Relaxed structures from a DFT study of Al(NMe2)3 adsorbed on hydroxylated α-Al2O3(0001), with 15.3 bridging OH per nm²

They can include metastable forms and reference structures, such as a clean host or a free molecule. Learned potentials proposed many of the starting structures, and made any amorphous part.

The free adsorbate (AlC6H18N3), relaxed in r2SCAN+rVV10:
28
AlC6H18N3
Al 0 0 0
C 2.004 -1.426 -1.444
N 0.602 -1.178 -1.186
C -0.252 -2.005 -2.011
H 2.259 -1.237 -2.497
H 2.632 -0.778 -0.83
H 2.282 -2.468 -1.227
H -1.304 -1.821 -1.787
H -0.058 -3.074 -1.846
H -0.097 -1.811 -3.083
C 1.969 -0.462 2.01
N 0.99 0.421 1.415
C 0.913 1.688 2.11
H 1.739 -0.664 3.066
H 2.981 -0.031 1.978
H 1.996 -1.42 1.488
H 1.884 2.205 2.111
H 0.188 2.35 1.633
H 0.614 1.561 3.161
C -2.417 1.251 0.853
N -1.591 0.757 -0.228
C -2.218 0.953 -1.518
H -1.939 1.074 1.818
H -3.397 0.753 0.87
H -2.605 2.331 0.763
H -1.572 0.596 -2.322
H -2.428 2.016 -1.705
H -3.176 0.417 -1.592

A slab (Al50C6H39N3O84), relaxed in r2SCAN+rVV10 with the first 35 atoms held:
182
Lattice="12.5758 0 0 -6.2879 10.891 0 0 0 31" pbc="T T F"
Al 0.001 0 5
Al 8.085 1.556 5
Al 3.594 3.112 5
Al -0.897 4.668 5
Al 7.187 6.224 5
Al 2.696 7.78 5
Al -1.796 9.335 5
O 11.002 0.59 5.137
O 1.299 1.069 5.137
O 3.871 1.453 5.137
O 6.511 2.146 5.137
O 9.383 2.625 5.137
O -0.621 3.009 5.137
O 2.019 3.702 5.137
O 4.892 4.181 5.137
O 7.464 4.565 5.137
O -2.472 5.258 5.137
O 0.401 5.737 5.137
O 2.972 6.121 5.137
O 5.612 6.814 5.137
O -4.091 7.293 5.137
O -1.519 7.677 5.137
O 1.121 8.369 5.137
O 3.994 8.848 5.137
O 6.565 9.233 5.137
O -3.37 9.925 5.137
O -0.498 10.404 5.137
O 2.074 10.789 5.137
Al 5.391 1.038 6.002
Al 0.899 2.594 6.002
Al 8.984 4.149 6.002
Al 4.492 5.705 6.002
Al 0.001 7.261 6.002
Al -4.49 8.817 6.002
Al 3.594 10.373 6.002
Al 2.695 0.521 6.279
Al 10.78 2.075 6.279
Al 6.29 3.631 6.282
Al 1.797 5.187 6.28
Al -2.695 6.741 6.283
Al 5.391 8.297 6.281
Al 0.901 9.853 6.28
O 4.278 0.066 7.279
O 6.789 0.555 7.28
O 9.601 0.93 7.276
O -0.22 1.624 7.272
O 2.3 2.115 7.276
O 5.107 2.487 7.28
O 7.87 3.174 7.281
O 10.38 3.673 7.278
O 0.61 4.048 7.276
O 3.379 4.733 7.277
O 5.892 5.225 7.278
O 8.698 5.601 7.279
O -1.118 6.293 7.283
O 1.397 6.782 7.276
O 4.209 7.154 7.279
O 6.972 7.844 7.28
O -3.094 8.345 7.289
O -0.284 8.715 7.283
O 2.481 9.396 7.279
O 4.995 9.89 7.278
O -4.773 10.267 7.282
Al 12.571 0.003 8.148
Al 8.094 1.55 8.15
Al -1.792 9.341 8.146
Al 3.594 3.115 8.154
Al -0.903 4.67 8.157
Al 7.188 6.223 8.151
Al 2.697 7.772 8.152
Al 5.396 1.039 8.605
Al 0.887 2.611 8.602
Al 8.984 4.145 8.617
Al 4.488 5.698 8.613
Al -0.006 7.259 8.615
Al -4.487 8.819 8.612
Al 3.598 10.363 8.614
O 1.091 0.969 9.429
O 2.206 3.595 9.45
O 8.365 0.111 9.455
O 11.193 0.459 9.468
O 3.883 1.663 9.47
O 6.699 2.025 9.466
O 9.206 2.509 9.464
O -0.627 3.237 9.459
O 4.705 4.066 9.466
O 7.46 4.775 9.466
O -2.297 5.15 9.474
O 0.208 5.633 9.466
O 2.969 6.339 9.461
O 5.795 6.689 9.47
O 8.289 7.187 9.473
O -1.535 7.906 9.467
O 1.307 8.252 9.461
O 3.815 8.735 9.469
O 6.575 9.438 9.473
O -3.171 9.865 9.482
O -0.691 10.304 9.485
Al 2.644 0.587 10.336
Al 10.799 2.06 10.39
Al 6.287 3.602 10.393
Al 1.794 5.182 10.39
Al -2.711 6.75 10.42
Al 5.397 8.282 10.395
Al 0.915 9.837 10.386
Al 8.083 1.559 10.717
Al 3.563 3.126 10.737
Al -0.93 4.696 10.73
Al 7.148 6.193 10.718
Al 2.679 7.79 10.725
Al -1.793 9.336 10.705
Al -6.278 10.885 10.729
O 2.438 1.987 11.536
H -4.315 9.607 11.528
O 6.934 0.423 11.565
O 9.618 1.08 11.564
O -0.398 1.525 11.601
H 0.361 2.134 11.633
O 5.105 2.642 11.583
O 7.671 3.075 11.62
O -2.041 3.543 11.61
O 0.614 4.217 11.565
O 3.165 4.65 11.629
O 6.03 5.067 11.612
O 8.697 5.777 11.582
O -1.346 6.221 11.622
O 1.547 6.665 11.604
O 4.218 7.312 11.568
O -3.026 8.303 11.561
O -0.268 8.852 11.557
O 2.277 9.312 11.623
O 5.187 9.757 11.623
O -4.687 10.501 11.581
H 4.985 0.574 11.675
H 8.427 3.685 11.657
H 3.913 5.269 11.655
H -0.609 6.852 11.679
O 6.732 7.683 11.667
H 3.017 9.94 11.659
H 7.578 8.133 11.761
O -2.065 10.857 11.833
H 7.206 0.155 12.447
H -1.66 3.27 12.448
H 6.425 4.803 12.447
H 1.914 6.39 12.447
H 9.773 1.316 12.479
H 2.548 1.712 12.497
H 5.19 2.989 12.473
H 0.796 4.439 12.478
H 8.888 6.035 12.485
H 4.386 7.551 12.478
H -0.095 9.074 12.474
H 5.56 9.491 12.467
H -2.857 8.425 12.561
H 6.513 1.773 13.397
Al -2.335 10.804 13.702
H 0.84 0.245 13.791
N 2.684 1.203 14.112
H -1.79 7.113 14.122
N -2.736 9.012 14.077
H -4.835 9.188 14.096
H 0.712 1.941 14.213
H -4.243 7.541 14.314
C 1.276 1.019 14.419
C 6.502 1.358 14.401
H 2.631 3.293 14.429
H -0.716 8.494 14.413
N 5.54 0.291 14.554
H 7.53 1.017 14.625
H 4.228 2.554 14.616
C -1.719 8.103 14.597
C -4.045 8.597 14.559
C 3.163 2.399 14.791
H 6.316 2.19 15.106
H 1.108 0.766 15.478
H -1.813 7.957 15.683
H -4.143 8.693 15.652
H 3.016 2.351 15.881
C -0.796 10.824 15.965
H -1.596 10.11 16.174
H 0.149 10.372 16.306
H 5.314 0.816 16.601

A slab (Al50C6H39N3O84), relaxed in r2SCAN+rVV10 with the first 35 atoms held:
182
Lattice="12.5758 0 0 -6.2879 10.891 0 0 0 31" pbc="T T F"
Al 0.001 0 5
Al 8.085 1.556 5
Al 3.594 3.112 5
Al -0.897 4.668 5
Al 7.187 6.224 5
Al 2.696 7.78 5
Al -1.796 9.335 5
O 11.002 0.59 5.137
O 1.299 1.069 5.137
O 3.871 1.453 5.137
O 6.511 2.146 5.137
O 9.383 2.625 5.137
O -0.621 3.009 5.137
O 2.019 3.702 5.137
O 4.892 4.181 5.137
O 7.464 4.565 5.137
O -2.472 5.258 5.137
O 0.401 5.737 5.137
O 2.972 6.121 5.137
O 5.612 6.814 5.137
O -4.091 7.293 5.137
O -1.519 7.677 5.137
O 1.121 8.369 5.137
O 3.994 8.848 5.137
O 6.565 9.233 5.137
O -3.37 9.925 5.137
O -0.498 10.404 5.137
O 2.074 10.789 5.137
Al 5.391 1.038 6.002
Al 0.899 2.594 6.002
Al 8.984 4.149 6.002
Al 4.492 5.705 6.002
Al 0.001 7.261 6.002
Al -4.49 8.817 6.002
Al 3.594 10.373 6.002
Al 2.695 0.521 6.279
Al 10.78 2.076 6.282
Al 6.29 3.631 6.279
Al 1.796 5.188 6.282
Al -2.695 6.74 6.282
Al 5.389 8.297 6.282
Al 0.9 9.853 6.28
O 4.277 0.067 7.274
O 6.794 0.558 7.276
O 9.604 0.929 7.28
O -0.213 1.62 7.287
O 2.296 2.113 7.28
O 5.112 2.491 7.271
O 7.873 3.174 7.28
O 10.383 3.672 7.279
O 0.611 4.046 7.276
O 3.378 4.736 7.275
O 5.891 5.226 7.275
O 8.698 5.6 7.278
O -1.119 6.292 7.284
O 1.395 6.783 7.279
O 4.206 7.156 7.279
O 6.967 7.846 7.282
O -3.096 8.341 7.282
O -0.287 8.713 7.28
O 2.481 9.399 7.282
O 4.998 9.889 7.286
O -4.78 10.265 7.278
Al 3.599 3.118 8.148
Al 7.184 6.22 8.148
Al -1.798 9.341 8.143
Al 8.096 1.552 8.151
Al -0.898 4.668 8.158
Al 2.692 7.775 8.154
Al -6.285 10.889 8.152
Al 5.404 1.04 8.598
Al 0.898 2.599 8.615
Al 8.983 4.146 8.615
Al 4.482 5.704 8.612
Al -0.014 7.266 8.617
Al -4.493 8.81 8.607
Al 3.596 10.364 8.617
O 3.89 1.695 9.428
O 2.204 3.606 9.447
O 8.367 0.115 9.466
O 11.197 0.465 9.473
O 1.119 0.937 9.475
O 6.706 2.024 9.461
O 9.209 2.514 9.467
O -0.62 3.234 9.464
O 4.704 4.077 9.464
O 7.454 4.77 9.461
O -2.297 5.148 9.475
O 0.202 5.638 9.469
O 2.964 6.345 9.464
O 5.787 6.69 9.467
O 8.28 7.177 9.463
O -1.547 7.911 9.469
O 1.299 8.26 9.468
O 3.811 8.738 9.473
O 6.588 9.439 9.507
O -3.211 9.854 9.461
O -0.685 10.3 9.457
Al 2.743 0.6 10.338
Al 10.798 2.071 10.391
Al 6.281 3.598 10.389
Al 1.788 5.189 10.391
Al -2.723 6.752 10.414
Al 5.387 8.274 10.411
Al 0.899 9.851 10.395
Al 8.077 1.565 10.721
Al 3.562 3.147 10.732
Al -0.933 4.709 10.734
Al 7.137 6.181 10.71
Al 2.668 7.797 10.728
Al -1.813 9.36 10.701
Al 6.277 10.881 10.724
O 2.419 2.004 11.51
O 5.106 2.623 11.542
O -3.063 8.315 11.538
O 6.943 0.44 11.61
O 9.621 1.099 11.576
O -0.368 1.531 11.601
H 0.394 2.141 11.588
O 7.665 3.08 11.627
O -2.03 3.546 11.618
O 0.61 4.227 11.565
O 3.158 4.658 11.635
O 6.015 5.063 11.601
O 8.688 5.771 11.57
O -1.361 6.235 11.626
O 1.534 6.673 11.605
O 4.202 7.314 11.58
O -0.293 8.877 11.559
O 2.269 9.318 11.632
H -4.287 9.601 11.56
O 5.172 9.751 11.616
O -2.235 10.877 11.595
H 4.781 0.63 11.652
H 8.409 3.704 11.657
H 3.908 5.276 11.667
H -0.625 6.867 11.677
O 6.72 7.666 11.66
H 7.565 8.123 11.719
H 3.021 9.933 11.665
O -4.768 10.428 11.81
H 7.327 0.148 12.44
H 6.382 4.799 12.448
H 1.903 6.395 12.446
H 9.728 1.394 12.48
H 2.528 1.752 12.481
H 5.264 2.813 12.467
H -1.637 3.281 12.454
H 0.803 4.423 12.481
H 8.862 6.026 12.477
H 4.371 7.579 12.485
H -3.083 8.441 12.542
H -0.148 9.079 12.483
H 5.509 9.526 12.494
H 11.394 0.579 13.412
Al -4.514 10.519 13.693
H 4.596 1.023 13.902
N 2.517 1.29 14.073
N -3.465 9.002 14.068
H -1.587 9.946 14.149
H -3.48 6.896 14.207
H 7.484 7.663 14.168
H 0.59 2.122 14.262
H 4.088 2.663 14.328
C 11.475 0.126 14.396
H 1.921 3.286 14.39
H -1.542 8.19 14.374
C 3.874 1.593 14.486
C -4.073 7.766 14.543
N 6.441 10.305 14.534
H 4.321 10.351 14.545
C -2.113 9.104 14.599
C 1.599 2.264 14.651
H 11.378 0.928 15.151
H 4.058 1.392 15.553
H -4.1 7.694 15.64
H 1.548 2.211 15.749
H -2.091 9.234 15.692
C 6.567 9.879 15.921
H -5.011 9.497 16.138
H 5.845 9.089 16.181
H 6.384 10.717 16.614

A slab (Al50C6H39N3O84), relaxed in r2SCAN+rVV10 with the first 35 atoms held:
182
Lattice="12.5758 0 0 -6.2879 10.891 0 0 0 31" pbc="T T F"
Al 0.001 0 5
Al 8.085 1.556 5
Al 3.594 3.112 5
Al -0.897 4.668 5
Al 7.187 6.224 5
Al 2.696 7.78 5
Al -1.796 9.335 5
O 11.002 0.59 5.137
O 1.299 1.069 5.137
O 3.871 1.453 5.137
O 6.511 2.146 5.137
O 9.383 2.625 5.137
O -0.621 3.009 5.137
O 2.019 3.702 5.137
O 4.892 4.181 5.137
O 7.464 4.565 5.137
O -2.472 5.258 5.137
O 0.401 5.737 5.137
O 2.972 6.121 5.137
O 5.612 6.814 5.137
O -4.091 7.293 5.137
O -1.519 7.677 5.137
O 1.121 8.369 5.137
O 3.994 8.848 5.137
O 6.565 9.233 5.137
O -3.37 9.925 5.137
O -0.498 10.404 5.137
O 2.074 10.789 5.137
Al 5.391 1.038 6.002
Al 0.899 2.594 6.002
Al 8.984 4.149 6.002
Al 4.492 5.705 6.002
Al 0.001 7.261 6.002
Al -4.49 8.817 6.002
Al 3.594 10.373 6.002
Al 2.698 0.519 6.28
Al 10.78 2.075 6.279
Al 6.288 3.632 6.279
Al 1.798 5.188 6.283
Al -2.694 6.744 6.279
Al 5.39 8.297 6.283
Al 0.899 9.853 6.281
O 4.278 0.063 7.28
O 6.789 0.557 7.275
O 9.601 0.933 7.282
O -0.213 1.619 7.283
O 2.296 2.112 7.284
O 5.105 2.487 7.277
O 7.863 3.18 7.27
O 10.385 3.671 7.277
O 0.613 4.041 7.283
O 3.375 4.732 7.281
O 5.889 5.228 7.277
O 8.697 5.602 7.278
O -1.113 6.289 7.278
O 1.401 6.782 7.281
O 4.208 7.157 7.278
O 6.971 7.846 7.278
O -3.091 8.336 7.276
O -0.281 8.71 7.279
O 2.48 9.401 7.28
O 4.991 9.901 7.284
O -4.77 10.272 7.28
Al 8.078 1.557 8.143
Al -6.28 10.888 8.147
Al 3.597 3.11 8.153
Al -0.898 4.671 8.151
Al 7.181 6.226 8.153
Al 2.7 7.78 8.156
Al -1.792 9.33 8.151
Al 5.386 1.032 8.612
Al 0.901 2.592 8.614
Al 8.97 4.166 8.598
Al 4.49 5.706 8.616
Al 0.004 7.258 8.614
Al -4.489 8.812 8.612
Al 3.595 10.373 8.618
O 9.166 2.527 9.424
O 6.561 9.455 9.446
O 8.364 0.122 9.463
O 11.203 0.511 9.49
O 1.101 0.971 9.499
O 3.868 1.671 9.462
O 6.688 2.028 9.466
O -0.619 3.205 9.48
O 2.202 3.586 9.473
O 4.704 4.071 9.463
O 7.458 4.788 9.46
O -2.282 5.14 9.458
O 0.216 5.621 9.465
O 2.974 6.344 9.468
O 5.795 6.703 9.469
O 8.304 7.183 9.464
O -1.515 7.892 9.465
O 1.309 8.254 9.471
O 3.81 8.745 9.465
O -3.174 9.807 9.457
O -0.676 10.294 9.466
Al 10.706 2.095 10.313
Al 2.714 0.504 10.388
Al 6.286 3.625 10.388
Al 1.803 5.184 10.395
Al -2.688 6.731 10.388
Al 5.391 8.297 10.416
Al 0.907 9.85 10.394
Al 8.059 1.569 10.72
Al 3.574 3.124 10.725
Al -0.911 4.672 10.728
Al 7.165 6.239 10.722
Al 2.68 7.798 10.729
Al -1.807 9.344 10.723
Al 6.288 10.874 10.714
O 9.628 1.142 11.549
O 10.541 3.515 11.534
O -4.733 10.393 11.522
O 6.947 0.442 11.616
O 2.442 1.982 11.597
O 5.112 2.647 11.567
O 7.664 3.098 11.615
H 8.399 3.734 11.622
O 0.624 4.213 11.576
O 3.175 4.646 11.625
O 6.034 5.106 11.6
O 8.709 5.753 11.568
O -1.321 6.19 11.631
O 1.552 6.665 11.615
O 4.213 7.33 11.587
O 6.769 7.752 11.624
O -2.932 8.211 11.611
O -0.266 8.874 11.571
O 2.285 9.328 11.628
O 5.143 9.786 11.567
H 3.048 9.933 11.634
O -2.209 10.866 11.625
H 4.83 0.592 11.659
H 3.929 5.259 11.662
H -0.567 6.804 11.661
H 7.509 8.38 11.652
H 0.486 2.073 11.775
O -0.275 1.459 11.906
H 7.342 0.175 12.45
H 9.766 1.544 12.432
H 6.397 4.84 12.448
H 1.945 6.386 12.446
H -2.542 7.933 12.443
H 2.769 1.69 12.452
H 5.273 2.888 12.479
H 10.572 3.245 12.459
H 0.726 4.53 12.474
H 8.864 6.03 12.471
H 4.379 7.651 12.475
H -0.105 9.132 12.478
H 5.473 9.736 12.501
H -4.533 10.473 12.454
H 1.872 3.319 13.409
Al -0.544 1.202 13.752
H 9.03 0.396 14.127
N 10.385 2.015 14.115
H 3.833 9.61 14.071
N 5.839 10.275 14.149
H 7.346 8.785 14.171
H 8.294 1.978 14.41
H -1.2 3.868 14.389
H 9.605 3.96 14.448
C 1.648 3.166 14.461
H 5.018 8.362 14.465
H -4.655 10.455 14.452
C 9.182 1.361 14.613
C 4.759 9.422 14.618
C -5.47 9.75 14.642
N 0.803 2.021 14.674
C 10.475 3.342 14.72
H 1.21 4.104 14.863
H 2.614 3.051 14.981
H 9.217 1.184 15.699
H 4.55 9.536 15.694
H -5.486 9.589 15.732
H 10.511 3.3 15.819
C 0.668 1.784 16.102
H -0.028 0.963 16.305
H 1.631 1.518 16.565
H 0.292 2.673 16.637

A slab (Al50C6H39N3O84), relaxed in r2SCAN+rVV10 with the first 35 atoms held:
182
Lattice="12.5758 0 0 -6.2879 10.891 0 0 0 31" pbc="T T F"
Al 0.001 0 5
Al 8.085 1.556 5
Al 3.594 3.112 5
Al -0.897 4.668 5
Al 7.187 6.224 5
Al 2.696 7.78 5
Al -1.796 9.335 5
O 11.002 0.59 5.137
O 1.299 1.069 5.137
O 3.871 1.453 5.137
O 6.511 2.146 5.137
O 9.383 2.625 5.137
O -0.621 3.009 5.137
O 2.019 3.702 5.137
O 4.892 4.181 5.137
O 7.464 4.565 5.137
O -2.472 5.258 5.137
O 0.401 5.737 5.137
O 2.972 6.121 5.137
O 5.612 6.814 5.137
O -4.091 7.293 5.137
O -1.519 7.677 5.137
O 1.121 8.369 5.137
O 3.994 8.848 5.137
O 6.565 9.233 5.137
O -3.37 9.925 5.137
O -0.498 10.404 5.137
O 2.074 10.789 5.137
Al 5.391 1.038 6.002
Al 0.899 2.594 6.002
Al 8.984 4.149 6.002
Al 4.492 5.705 6.002
Al 0.001 7.261 6.002
Al -4.49 8.817 6.002
Al 3.594 10.373 6.002
Al 2.696 0.519 6.279
Al 10.779 2.075 6.279
Al 6.29 3.632 6.283
Al 1.798 5.188 6.279
Al -2.695 6.741 6.283
Al 5.391 8.297 6.282
Al 0.901 9.854 6.28
O 4.278 0.063 7.284
O 6.787 0.556 7.284
O 9.596 0.931 7.277
O -0.222 1.624 7.27
O 2.3 2.115 7.277
O 5.104 2.485 7.284
O 7.867 3.176 7.282
O 10.38 3.671 7.277
O 0.612 4.046 7.278
O 3.378 4.733 7.278
O 5.892 5.226 7.28
O 8.699 5.601 7.278
O -1.113 6.29 7.278
O 1.401 6.78 7.276
O 4.21 7.154 7.279
O 6.971 7.845 7.281
O -3.093 8.345 7.284
O -0.279 8.716 7.281
O 2.481 9.398 7.279
O 4.992 9.892 7.276
O -4.771 10.268 7.282
Al 12.569 0.001 8.143
Al -1.788 9.332 8.147
Al 8.088 1.554 8.153
Al 3.593 3.115 8.15
Al -0.904 4.67 8.153
Al 7.191 6.224 8.156
Al 2.7 7.774 8.151
Al 5.392 1.036 8.614
Al 0.885 2.61 8.598
Al 8.981 4.15 8.616
Al 4.495 5.702 8.614
Al 0.003 7.256 8.612
Al -4.49 8.817 8.618
Al 3.59 10.367 8.613
O 1.082 0.972 9.424
O -1.524 7.898 9.445
O 8.359 0.115 9.462
O 11.18 0.472 9.466
O 3.872 1.648 9.481
O 6.693 2.03 9.473
O 9.196 2.514 9.464
O -0.627 3.232 9.46
O 2.209 3.583 9.458
O 4.707 4.065 9.464
O 7.465 4.787 9.468
O -2.289 5.146 9.468
O 0.219 5.627 9.464
O 2.976 6.336 9.465
O 5.8 6.698 9.472
O 8.301 7.188 9.465
O 1.318 8.251 9.457
O 3.815 8.738 9.467
O 6.567 9.457 9.463
O -3.169 9.845 9.49
O -0.695 10.306 9.5
Al 2.621 0.538 10.314
Al 10.777 2.068 10.389
Al 6.294 3.628 10.396
Al 1.803 5.175 10.389
Al -2.693 6.74 10.415
Al 5.398 8.294 10.394
Al 0.917 9.838 10.388
Al 12.55 0.013 10.721
Al 8.064 1.568 10.725
Al 3.581 3.116 10.728
Al -0.919 4.683 10.722
Al 7.171 6.242 10.73
Al 2.684 7.788 10.723
Al -1.796 9.317 10.714
O 2.458 1.96 11.536
O -0.242 8.836 11.521
O -4.745 10.477 11.547
O 6.933 0.425 11.598
O 9.603 1.091 11.568
O -0.421 1.541 11.616
H 0.314 2.177 11.624
O 5.115 2.658 11.576
O 7.666 3.09 11.626
O -2.05 3.55 11.6
O 0.624 4.197 11.568
O 3.17 4.634 11.631
O 6.043 5.109 11.615
O 8.704 5.773 11.587
O -1.316 6.195 11.624
O 1.559 6.655 11.612
O 4.225 7.318 11.572
O 6.777 7.772 11.628
O -2.941 8.227 11.567
H 7.539 8.378 11.634
O 2.282 9.31 11.626
O 5.15 9.777 11.617
H 8.42 3.703 11.663
H 3.924 5.248 11.662
H -0.575 6.823 11.652
H 3.033 9.926 11.66
H 4.976 0.511 11.785
O -2.074 10.789 11.912
H -1.687 3.283 12.448
H 6.436 4.83 12.446
H 1.949 6.376 12.444
H -4.602 10.87 12.436
H 7.264 0.131 12.451
H 9.764 1.332 12.48
H 2.494 1.697 12.462
H 5.216 2.977 12.474
H 0.778 4.474 12.471
H 8.871 6.094 12.475
H 4.386 7.577 12.479
H -2.604 8.171 12.499
H -0.041 8.913 12.454
H 5.545 9.512 12.451
H 6.344 1.749 13.41
Al -2.346 10.513 13.756
N 2.284 0.411 14.12
H -4.235 8.013 14.069
N -2.236 8.694 14.147
H -5.342 9.67 14.107
H -0.719 7.214 14.166
H 0.191 0.35 14.399
H 1.484 2.349 14.446
H 3.257 2.269 14.42
H -0.154 8.887 14.448
C 6.126 1.595 14.463
H -3.041 6.774 14.462
C -3.309 7.833 14.616
C -0.964 8.177 14.638
C -5.203 10.632 14.604
N 5.28 0.452 14.679
C 2.354 1.737 14.731
H 5.693 2.533 14.869
H 7.096 1.477 14.976
H -3.518 7.945 15.692
H -0.979 8.014 15.727
H -5.175 10.444 15.689
H 2.369 1.689 15.831
C 5.153 0.21 16.106
H -1.828 10.278 16.31
H 4.779 1.096 16.646
H -0.168 10.835 16.563
